Relaxed surfaces of GeFe2O5 (P42/mbc)

Miller indices refer to the conventional cell with roughly a = 7.8 Å, c = 5.8 Å. A slab's termination, or an adsorbate's site, needn't be the most stable one. Unless it was free, the lattice is the bulk crystal's, which may come from another functional.

A (100) slab (16 Fe, 8 Ge and 40 O atoms, net moment 1.9 μB), relaxed in r2SCAN with the first 28 atoms held:
64
Lattice="5.8876 0 0 0 7.7583 0 0 0 29.6589" pbc="T T F"
O 2.944 4.711 11.333
O 0 4.813 11.43
O 0 0 12.258
O 2.944 0 12.258
Ge 1.472 3.879 12.258
Ge 4.415 3.879 12.258
O 0 2.946 13.086
O 2.944 3.047 13.182
Fe 0 6.381 13.392
Fe 2.944 1.137 13.63
O 1.471 5.181 13.566
O 4.416 5.181 13.566
O 1.471 1.302 14.829
O 4.416 1.302 14.829
Fe 2.944 5.016 14.765
Fe 0 2.502 15.003
O 2.944 6.926 15.213
O 0 6.825 15.31
Ge 1.472 0 16.138
Ge 4.415 0 16.138
O 0 3.879 16.138
O 2.944 3.879 16.138
O 0 0.933 16.965
O 2.944 0.832 17.062
Fe 0 5.256 17.272
O 1.471 6.456 17.446
O 4.416 6.456 17.446
Fe 2.944 2.742 17.51
O 1.164 1.642 7.258
O 3.085 7.153 7.295
O 0.031 6.914 7.639
Ge 1.606 0.056 8.082
Fe 0.274 2.724 8.315
Ge 4.415 7.669 8.395
O 4.83 3.826 8.762
O 1.506 3.968 8.778
O 3.008 1.109 9.047
O 5.593 1.177 9.208
Fe 0.114 5.34 9.442
Fe 3.009 2.909 9.691
O 1.503 6.743 9.662
O 4.441 6.528 9.783
Fe 2.913 6.623 10.893
O 1.501 2.514 11
O 4.336 2.528 11.061
Fe 5.861 1.393 11.161
Fe 2.93 6.491 18.588
O 4.432 2.663 18.673
Fe 0.004 1.518 18.845
O 1.539 2.578 18.758
O 2.952 4.686 19.228
O 0.039 4.89 19.211
O 5.319 0.261 20.128
Ge 4.494 3.906 20.129
O 2.59 7.463 20.124
Ge 1.558 3.757 20.223
Fe 0.145 6.385 20.641
O 0.024 2.915 20.805
Fe 3.702 1.039 20.992
O 3.09 2.897 20.98
O 4.494 5.328 21.317
O 1.476 5.197 21.419
Fe 2.961 6.292 21.742
O 3.52 0.086 22.541

A (112) slab (32 Fe, 16 Ge and 80 O atoms), relaxed in r2SCAN with the first 48 atoms held:
128
Lattice="10.9727 0 0 0.0016 12.4524 0 0 0 24.5867" pbc="T T F"
Fe 1.774 4.322 10.918
Fe 9.198 10.553 10.915
O 0.897 1.059 10.998
Ge 2.743 1.063 10.997
O 4.589 1.066 10.994
Ge 8.229 1.063 10.997
O 0 4.176 10.996
O 5.486 4.176 10.996
Ge 2.744 7.288 10.996
O 6.384 7.285 10.999
Ge 8.23 7.288 10.996
O 10.076 7.292 10.995
O 0.001 10.402 10.996
O 5.487 10.402 10.996
Fe 9.198 4.029 11.075
Fe 1.777 10.251 11.077
O 2.808 2.853 11.706
O 8.155 9.082 11.705
Fe 5.32 2.612 11.835
Fe 5.658 8.837 11.836
O 2.739 5.662 11.87
O 8.226 11.888 11.869
O 6.987 1.701 12.324
O 9.471 1.816 12.263
O 3.989 7.919 12.329
O 1.498 8.051 12.258
O 8.233 4.081 12.718
O 2.748 10.307 12.717
Fe 0.166 0.904 12.751
Fe 10.802 7.132 12.751
O 2.677 0.664 12.881
O 8.305 6.887 12.882
Fe 3.711 5.718 13.509
Fe 7.261 11.94 13.512
O 0.897 2.451 13.593
Ge 2.743 2.454 13.59
O 4.589 2.458 13.589
Ge 8.229 2.454 13.59
O 0 5.567 13.59
O 5.486 5.567 13.59
Ge 2.744 8.681 13.591
O 6.384 8.677 13.592
Ge 8.23 8.681 13.591
O 10.076 8.684 13.588
O 0.001 11.794 13.59
O 5.487 11.794 13.59
Fe 7.262 5.416 13.671
Fe 3.713 11.647 13.669
O 1.014 5 7.197
O 9.948 11.232 7.202
O 8.011 0.847 7.387
O 2.971 7.056 7.374
Fe 10.402 4.156 7.624
Fe 0.555 10.386 7.612
O 2.588 10.143 7.737
O 8.396 3.928 7.763
O 9.725 6.001 8.122
O 1.262 12.217 8.109
Ge 2.18 5.779 8.22
Ge 8.791 12.014 8.234
O 10.867 2.6 8.315
O 5.612 2.751 8.286
O 0.102 8.84 8.328
O 5.351 8.988 8.285
Fe 7.361 2.278 8.411
O 6.355 5.834 8.389
Fe 3.609 8.498 8.396
O 4.615 12.076 8.39
Ge 8.043 5.527 8.516
Ge 2.937 11.72 8.506
Fe 4.068 2.927 9.068
Fe 6.885 9.156 9.09
Fe 0.44 1.151 9.156
O 2.688 1.636 9.245
O 2.868 4.393 9.175
Fe 10.578 7.369 9.165
O 8.246 7.84 9.239
O 8.095 10.619 9.179
O 9.621 0.244 9.717
O 1.358 6.477 9.703
O 6.946 0.622 9.79
O 4.017 6.839 9.797
O 8.345 2.665 10.081
Fe 5.532 5.789 10.086
O 2.631 8.891 10.075
Fe 5.44 12.019 10.089
O 2.787 11.708 10.343
O 8.188 5.485 10.351
O 2.7 4.261 14.244
O 8.271 10.484 14.236
O 8.114 0.852 14.506
Fe 0.047 3.951 14.497
O 2.856 7.078 14.511
Fe 10.927 10.18 14.501
O 9.512 2.895 14.796
O 1.47 9.13 14.79
O 6.837 3.273 14.87
O 4.129 9.492 14.884
O 2.798 1.88 15.342
O 8.214 8.129 15.347
Fe 5.046 2.365 15.431
O 8.365 5.35 15.408
Fe 5.881 8.6 15.422
O 2.619 11.576 15.411
Fe 1.418 0.59 15.519
Fe 9.574 6.813 15.497
Ge 2.55 4.249 16.081
Ge 8.416 10.442 16.071
Fe 9.097 1.238 16.176
O 0.872 3.893 16.196
Fe 1.879 7.471 16.191
O 10.105 10.135 16.197
O 10.846 0.766 16.301
O 5.591 0.917 16.271
O 0.136 6.981 16.301
O 5.385 7.129 16.258
Ge 7.669 3.955 16.352
Ge 3.307 10.19 16.367
O 4.225 3.752 16.478
O 6.735 9.968 16.464
O 2.899 5.826 16.849
O 8.064 12.041 16.824
Fe 4.932 5.583 16.975
Fe 6.058 11.813 16.963
O 8.447 2.669 17.2
O 2.516 8.913 17.213
O 6.512 4.737 17.385
O 4.472 10.969 17.39

A (100) slab (16 Fe, 8 Ge and 40 O atoms), relaxed in r2SCAN:
64
Lattice="5.8876 0 0 0 7.7583 0 0 0 28.5237" pbc="T T F"
O 1.463 1.382 7.144
O 4.425 1.382 7.144
O 2.944 6.774 7.366
Fe 0 2.323 7.662
O 0 6.709 7.666
Ge 1.471 7.711 8.15
Ge 4.416 7.711 8.15
O 0 3.945 8.362
O 2.944 3.53 8.542
Fe 2.944 5.246 8.49
O 2.944 0.611 9.341
O 0 0.887 9.284
Fe 0 5.294 9.483
O 1.622 6.285 9.585
O 4.266 6.285 9.585
Fe 2.944 2.415 9.908
Fe 2.944 6.789 10.939
Fe 0 1.385 11.135
O 1.472 2.588 11.054
O 4.415 2.588 11.054
O 2.944 4.831 11.41
O 0 4.854 11.434
O 0 7.754 12.25
O 2.944 0.15 12.311
Ge 1.47 3.974 12.295
Ge 4.417 3.974 12.295
O 0 3.068 13.158
O 2.944 3.154 13.246
Fe 0 6.473 13.489
O 1.466 5.278 13.62
O 4.422 5.278 13.62
Fe 2.944 1.257 13.723
Fe 2.944 5.136 14.801
O 1.466 1.399 14.904
O 4.422 1.399 14.904
Fe 0 2.594 15.035
O 2.944 7.033 15.277
O 0 6.948 15.366
Ge 1.47 0.095 16.229
Ge 4.417 0.095 16.229
O 2.944 4.029 16.213
O 0 3.875 16.274
O 0 0.975 17.09
O 2.944 0.952 17.114
Fe 0 5.264 17.389
O 1.472 6.468 17.47
O 4.415 6.468 17.47
Fe 2.944 2.91 17.585
Fe 2.944 6.294 18.615
O 1.622 2.406 18.938
O 4.266 2.406 18.938
Fe 0 1.414 19.04
O 2.944 4.49 19.182
O 0 4.767 19.239
Fe 2.944 1.367 20.033
O 2.944 7.409 19.982
O 0 0.066 20.162
Ge 1.471 3.832 20.374
Ge 4.416 3.832 20.374
O 0 2.83 20.858
Fe 0 6.202 20.862
O 2.944 2.895 21.158
O 1.463 5.262 21.379
O 4.425 5.262 21.379

A (201) slab (32 Fe, 16 Ge and 80 O atoms), relaxed in r2SCAN:
128
Lattice="7.7583 0 0 0 14.1019 0 0 0 27.0984" pbc="T T F"
O 4.99 2.543 7.336
O 6.306 9.888 7.491
O 3.506 5.261 7.599
O 0.794 7.415 7.624
O 0.149 2.355 7.654
O 3.376 13.931 7.693
Fe 6.389 1.596 8.108
Ge 3.971 3.661 8.116
O 0.755 12.159 8.163
Fe 7.08 6.601 8.258
O 5.232 7.218 8.299
Ge 7.524 10.694 8.389
O 6.3 13.788 8.424
Fe 4.826 9.28 8.487
O 7.517 4.919 8.568
Fe 4.583 12.918 8.572
O 3.848 11.169 8.707
O 2.619 2.725 8.76
Fe 0.782 3.512 8.866
Fe 2.738 0.814 9.033
Ge 4.04 6.141 9.156
O 1.004 9.751 9.201
Fe 1.427 7.776 9.257
O 3.245 8.548 9.437
O 0.89 0.618 9.593
O 4.677 4.434 9.628
Ge 7.685 13.134 9.553
O 6.637 11.564 9.724
Fe 2.303 11.077 9.754
O 6.348 2.108 9.989
O 2.454 6.08 10.008
O 7.601 7.292 10.123
O 3.94 13.967 10.206
O 5.492 9.297 10.252
O 1.236 12.341 10.741
O 4.675 6.879 10.949
O 0.884 3.115 10.957
Ge 0.003 1.46 11.075
Fe 5.285 3.245 11.081
Ge 3.989 8.673 11.141
O 6.88 13.9 11.144
Fe 6.527 6.532 11.354
O 3.026 10.342 11.434
Fe 6.428 10.475 11.373
O 6.472 4.674 11.53
Fe 5.022 13.711 11.676
O 3.916 2.333 11.815
O 5.266 11.858 11.93
Fe 2.836 5.979 11.982
O 2.659 7.886 12.128
O 0.145 9.947 12.173
O 1.252 0.741 12.273
O 6.821 2.343 12.526
Ge 0.111 3.996 12.48
O 0.928 5.704 12.521
Fe 1.143 12.953 12.558
O 4.93 9.442 12.702
Fe 2.54 1.976 12.889
Fe 1.575 9.227 12.906
Ge 3.95 11.129 12.944
O 3.102 12.824 12.965
O 6.568 7.209 13.105
O 3.929 5.11 13.173
O 5.243 0.166 13.486
O 1.364 3.262 13.612
O 0.05 12.42 13.926
O 2.689 10.321 13.994
O 6.982 4.706 14.133
Fe 6.419 1.452 14.209
Ge 0.071 6.401 14.154
Fe 5.454 8.303 14.192
O 1.051 8.088 14.397
Fe 5.022 4.577 14.54
O 2.941 1.085 14.573
O 4.808 11.826 14.578
Ge 3.991 13.534 14.619
O 5.132 2.687 14.826
O 4.024 7.583 14.926
O 6.538 9.644 14.971
Fe 6.715 11.551 15.117
O 1.387 5.672 15.168
O 0.037 1.095 15.283
Fe 1.142 3.819 15.422
O 2.593 12.855 15.568
Fe 2.549 7.055 15.726
O 6.905 7.188 15.664
Fe 2.648 10.998 15.744
Fe 1.406 0.183 16.017
Ge 3.882 1.968 16.023
O 3.001 3.63 15.954
Ge 0.109 8.857 15.957
O 4.763 0.313 16.141
O 0.796 10.651 16.149
O 5.115 5.188 16.357
O 1.613 8.233 16.846
O 0.061 3.563 16.892
O 3.722 10.238 16.975
O 2.469 1.32 17.109
O 6.333 11.449 17.09
Fe 6.182 6.453 17.344
O 2.757 5.965 17.374
O 4.769 2.81 17.505
Ge 3.806 4.396 17.546
O 0.798 13.096 17.47
O 7.124 8.982 17.661
Fe 5.306 9.754 17.842
O 4.883 7.779 17.897
Ge 0.161 11.389 17.943
Fe 6.617 2.614 18.065
Fe 4.661 14.018 18.233
O 6.498 0.703 18.338
O 7.727 6.361 18.391
Fe 0.704 4.612 18.526
O 3.637 12.611 18.531
Fe 0.947 8.25 18.611
O 2.421 3.742 18.675
Ge 3.645 6.836 18.709
O 1.353 10.312 18.799
Fe 3.201 10.929 18.84
O 4.634 5.371 18.935
Fe 2.51 1.832 18.99
Ge 0.092 13.869 18.983
O 4.028 1.073 19.445
O 7.255 3.599 19.405
O 4.674 10.115 19.475
O 7.385 12.269 19.5
O 2.426 7.642 19.607
O 1.111 0.885 19.762

A (001) slab (16 Fe, 8 Ge and 40 O atoms), relaxed in r2SCAN with the first 26 atoms held:
64
Lattice="7.7594 0 0 0 7.7583 0 0 0 25.9162" pbc="T T F"
O 0 0 11.486
O 2.955 0.832 11.486
Fe 6.387 1.137 11.486
Fe 2.507 2.742 11.486
O 6.835 3.047 11.486
O 3.88 3.879 11.486
O 0.925 4.711 11.486
Fe 5.252 5.016 11.486
Fe 1.372 6.621 11.486
O 4.804 6.926 11.486
Ge 3.88 0 12.958
O 5.188 1.302 12.959
O 1.308 2.577 12.959
Ge 0 3.879 12.958
O 6.451 5.181 12.959
O 2.572 6.456 12.959
O 0 0 14.43
O 3.052 0.933 14.43
Fe 1.135 1.377 14.43
Fe 5.014 2.502 14.43
O 6.932 2.946 14.43
O 3.88 3.879 14.43
O 0.828 4.813 14.43
Fe 2.745 5.256 14.43
Fe 6.625 6.381 14.43
O 4.707 6.825 14.43
O 0.954 2.536 6.853
O 6.807 5.222 6.854
Ge 0.001 3.879 7.364
O 3.881 3.879 8.308
O 0.001 0.001 8.376
Fe 1.209 1.375 8.395
Fe 6.552 6.386 8.397
O 3.169 1.155 8.645
Fe 4.773 2.407 8.635
O 6.744 3.001 8.622
O 1.017 4.758 8.621
Fe 2.988 5.352 8.634
O 4.591 6.604 8.645
Ge 3.88 0 9.954
O 5.284 1.205 9.968
O 1.261 2.531 9.993
O 6.499 5.228 9.993
O 2.477 6.552 9.969
Ge 0 3.879 10.066
Ge 3.88 0 15.849
O 5.229 1.254 15.929
O 1.215 2.477 15.945
O 6.544 5.281 15.945
O 2.53 6.504 15.929
Ge 0 3.879 15.969
O 3 1.016 17.304
Fe 2.409 2.972 17.289
O 6.617 3.168 17.269
O 1.142 4.591 17.27
Fe 5.349 4.788 17.288
O 4.759 6.742 17.304
Fe 6.383 1.203 17.529
Fe 1.376 6.556 17.528
O -0.001 0 17.557
O 3.879 3.879 17.574
Ge 3.88 0 18.56
O 5.222 0.952 19.073
O 2.538 6.807 19.073

A (101) slab (24 Fe, 12 Ge and 60 O atoms), relaxed in r2SCAN with the first 50 atoms held:
96
Lattice="7.7583 0 0 0 9.7403 0 0 0 29.7914" pbc="T T F"
O 3.879 4.027 11.378
O 0 8.897 11.378
O 5.181 1.089 11.76
O 6.456 5.958 11.759
O 6.825 3.368 11.878
O 4.711 8.16 11.937
Fe 2.502 3.123 12.064
Fe 6.621 7.804 12.207
Ge 3.879 0.046 12.55
Ge 0 4.917 12.551
Fe 2.742 6.899 12.894
Fe 6.381 1.84 13.037
O 2.946 1.596 13.223
O 0.832 6.543 13.164
O 1.302 3.874 13.341
O 2.577 8.745 13.342
O 0 0.936 13.723
O 3.879 5.806 13.723
O 5.181 2.868 14.104
O 6.456 7.739 14.105
O 4.813 0.277 14.223
O 6.926 5.07 14.282
Fe 1.377 0.032 14.409
Fe 5.016 4.713 14.553
Ge 3.879 1.826 14.896
Ge 0 6.696 14.895
Fe 1.137 3.809 15.239
Fe 5.256 8.49 15.382
O 3.047 3.452 15.509
O 0.933 8.245 15.568
O 2.577 0.783 15.686
O 1.302 5.654 15.687
O 0 2.716 16.068
O 3.879 7.586 16.068
O 6.456 9.517 16.45
O 5.181 4.648 16.451
O 4.711 1.979 16.627
O 6.825 6.926 16.569
Fe 2.502 6.682 16.754
Fe 6.621 1.622 16.898
Ge 3.879 3.605 17.24
Ge 0 8.476 17.241
Fe 2.742 0.718 17.584
Fe 6.381 5.399 17.728
O 0.832 0.361 17.855
O 2.946 5.154 17.913
O 2.577 2.563 18.032
O 1.302 7.433 18.031
O 0 4.495 18.413
O 3.879 9.365 18.413
O 5.312 6.725 7.124
Ge 3.987 6.302 8.131
O 1.079 3.179 8.482
O 2.886 5.008 8.471
Fe 6.297 7.494 8.587
O 2.94 7.657 8.647
O 4.106 1.967 8.948
O 0.182 7.03 8.95
Fe 2.789 3.121 9.118
O 6.282 3.953 9.364
O 5.282 8.933 9.376
Fe 1.548 6.11 9.631
O 4.952 6.446 9.712
Fe 5.355 1.049 9.831
O 7.24 1.387 9.802
Ge 0.01 3.162 9.9
Ge 3.831 8.064 10.245
Fe 1.013 0.371 10.599
O 1.629 2.181 10.734
O 0.914 4.698 10.822
Fe 5.403 4.742 10.761
O 2.954 9.595 10.808
O 2.624 6.869 11.017
O 6.503 1.653 18.775
Fe 1.524 3.78 19.031
O 4.793 3.824 18.97
O 6.833 8.667 18.984
O 5.508 6.34 19.057
Fe 4.892 8.151 19.192
Ge 7.71 0.458 19.547
Ge 3.889 5.36 19.891
O 3.361 7.135 19.989
Fe 1.476 7.473 19.96
O 1.072 2.076 20.08
Fe 5.427 2.412 20.16
O 2.403 4.569 20.428
O 1.403 9.329 20.415
Fe 6.668 5.4 20.673
O 4.062 1.492 20.842
O 0.227 6.555 20.843
O 6.819 0.865 21.145
Fe 2.418 1.028 21.204
O 6.765 3.514 21.32
O 4.958 5.343 21.309
Ge 0.108 2.22 21.66
O 1.432 1.797 22.667

A (001) slab (32 Fe, 16 Ge and 80 O atoms), relaxed in r2SCAN with the first 44 atoms held:
128
Lattice="10.9727 0 0 -0.0016 10.9727 0 0 0 25.9152" pbc="T T F"
O 2.747 0.897 11.486
Ge 2.743 2.743 11.485
O 6.383 2.747 11.486
Ge 8.229 2.743 11.485
O 10.075 2.739 11.486
O 2.738 4.589 11.486
O 8.233 6.384 11.486
O 0.896 8.234 11.486
Ge 2.742 8.23 11.485
O 4.588 8.225 11.486
Ge 8.228 8.23 11.485
O 8.224 10.075 11.486
O 0 0 12.958
O 5.486 0 12.958
Fe 1.776 0.171 12.958
O 8.154 1.498 12.958
Fe 5.657 1.776 12.958
O 1.498 2.668 12.958
O 3.988 2.818 12.958
Fe 10.801 3.711 12.958
O 8.304 3.988 12.958
Fe 3.71 5.315 12.958
O -0.001 5.486 12.958
O 5.486 5.486 12.958
Fe 7.261 5.658 12.958
O 2.667 6.984 12.958
Fe 0.17 7.262 12.958
O 6.983 8.155 12.958
O 9.474 8.304 12.958
Fe 5.314 9.197 12.958
O 2.817 9.475 12.958
Fe 9.195 10.801 12.958
O 2.747 0.897 14.429
Ge 2.743 2.743 14.43
O 6.383 2.747 14.429
Ge 8.229 2.743 14.43
O 10.075 2.739 14.429
O 2.738 4.589 14.429
O 8.233 6.384 14.429
O 0.896 8.234 14.429
Ge 2.742 8.23 14.43
O 4.588 8.225 14.429
Ge 8.228 8.23 14.43
O 8.224 10.075 14.429
O 5.471 0.112 6.474
O 10.966 0.013 6.763
Fe 5.898 1.719 7.035
O 4.277 2.611 7.054
O 7.889 1.489 7.217
O 6.664 8.616 7.157
O 3.1 9.698 7.425
Fe 5.127 9.653 7.467
Fe 9.462 0.413 7.606
Fe 1.406 10.635 7.783
Ge 3.149 2.811 8.344
O 2.434 4.377 8.29
O 8.513 6.664 8.258
O 9.947 2.23 8.443
O 6.462 3.075 8.403
O 4.494 7.934 8.409
Ge 7.839 8.248 8.357
O 1.013 8.663 8.408
O 2.533 1.097 8.51
O 8.472 9.99 8.538
Ge 8.178 2.61 8.682
Ge 2.783 8.382 8.685
O 5.443 10.808 9.342
O 0.122 10.958 9.617
Fe 9.221 5.893 9.85
Fe 3.679 0.311 9.904
Fe 1.733 5.125 9.879
O 10.96 5.502 9.866
Fe 7.243 10.647 9.936
Fe 10.937 1.826 10.032
O 4.05 2.633 9.984
Fe 5.722 3.756 10.007
O 8.278 3.965 9.98
O 5.496 5.498 10.027
O 2.7 7.01 9.998
Fe 5.246 7.24 9.991
O 6.938 8.357 10.003
Fe 0.065 9.115 10.014
O 8.085 1.415 10.094
O 2.815 9.558 10.129
O 1.448 2.9 10.207
O 9.51 8.092 10.189
O 4.025 2.606 15.726
O 6.934 8.386 15.708
O 8.302 4.071 15.786
O 2.598 6.901 15.821
O 0.01 0.011 15.888
O 8.187 1.523 15.918
Fe 10.733 1.753 15.924
O 1.453 2.87 15.912
Fe 5.553 3.628 15.901
Fe 5.45 7.313 15.884
O 9.535 8.119 15.931
Fe 0.235 9.242 15.908
O 2.791 9.451 15.935
O 5.475 0.016 16.049
Fe 1.758 5.161 15.979
Fe 9.164 5.797 16.011
Fe 7.219 10.611 16.036
Fe 3.735 0.407 16.066
O 5.609 5.471 16.298
O 10.931 5.321 16.573
Ge 8.27 2.895 17.23
Ge 2.691 8.096 17.234
O 2.986 4.503 17.378
O 8.019 6.583 17.405
O 9.981 2.447 17.507
O 6.5 3.177 17.507
O 4.46 7.716 17.472
O 0.975 8.561 17.512
Ge 2.354 2.762 17.558
Ge 8.634 8.297 17.572
O 7.92 9.864 17.625
O 3.028 1.177 17.658
Fe 6.893 5.149 18.132
Fe 3.975 5.9 18.309
Fe 10.614 4.166 18.448
O 8.587 4.211 18.491
O 2.402 6.975 18.698
O 1.179 3.13 18.759
Fe 0.411 7.205 18.881
O 9.762 8.097 18.862
O 5.478 5.499 19.152
O 10.957 5.598 19.441
